Relaxed point defects in TaZr3N4 (P4/mmm)

Each is one defect in a periodic cell, named by the atoms that it adds and removes. Nearby atoms may have rearranged, and its site needn't be the most stable one. Unless it was free, the lattice is the bulk crystal's, which may come from another functional.

One N vacancy (N35Ta9Zr27), relaxed in PBEsol:
71
Lattice="0 -9.5596 0 -3.1865 -3.1865 9.0017 -9.5596 3.1865 0" pbc="T T T"
N -4.755 -7.889 0.002
Ta -3.187 -6.373 0
Ta -9.473 -6.264 0.004
N -4.731 -4.753 0.002
Ta -9.488 -3.235 0.002
Ta -0.152 -3.2 0.008
Ta -3.109 -3.135 0.003
N -4.833 -1.72 0.006
N -7.948 -1.507 -0.001
N -7.985 1.507 0.001
Zr -4.779 -7.975 2.222
Zr -1.579 -7.964 2.204
N -9.568 -6.384 2.215
N -6.362 -6.381 2.216
N -3.188 -6.373 2.213
Zr -7.965 -4.779 2.165
Zr -4.794 -4.783 2.206
Zr -1.597 -4.769 2.218
N -9.571 -3.176 2.223
N -6.365 -3.179 2.207
N -3.201 -3.193 2.219
Zr -7.974 -1.609 2.192
Zr -4.774 -1.587 2.209
Zr -1.598 -1.602 2.194
N -9.549 0.005 2.214
N -6.386 -0.005 2.202
N -3.17 0.006 2.213
Zr -7.959 1.609 2.195
Zr -3.181 -9.561 4.508
N -11.151 -7.965 4.516
N -7.969 -7.967 4.496
N -4.78 -7.966 4.501
Zr -9.56 -6.373 4.501
Zr -6.378 -6.371 4.494
Zr -3.185 -6.374 4.502
N -11.15 -4.779 4.506
N -7.969 -4.782 4.485
N -4.778 -4.778 4.498
N -1.594 -4.782 4.506
Zr -9.557 -3.188 4.498
Zr -6.376 -3.19 4.492
Zr -3.183 -3.183 4.51
N -7.965 -1.591 4.495
N -4.782 -1.596 4.504
Zr -9.562 0.001 4.504
Zr -6.375 0.001 4.5
Zr -4.766 -11.15 6.795
N -9.548 -9.57 6.779
N -6.372 -9.56 6.789
N -3.198 -9.551 6.785
Zr -11.154 -7.967 6.837
Zr -7.98 -7.968 6.798
Zr -4.781 -7.958 6.78
N -9.551 -6.362 6.786
N -6.39 -6.379 6.789
N -3.174 -6.368 6.8
Zr -11.16 -4.796 6.807
Zr -7.961 -4.771 6.808
Zr -4.786 -4.786 6.793
N -9.571 -3.191 6.788
N -6.358 -3.18 6.783
N -3.194 -3.194 6.795
Zr -11.145 -1.578 6.81
Zr -7.963 -1.604 6.784
N -4.829 -11.179 9
Ta -9.631 -9.512 9
N -4.805 -8.044 9
Ta -9.646 -6.483 8.997
N -4.726 -4.653 8.996
Ta -9.408 -3.173 8.993
Ta -6.451 -3.238 8.998
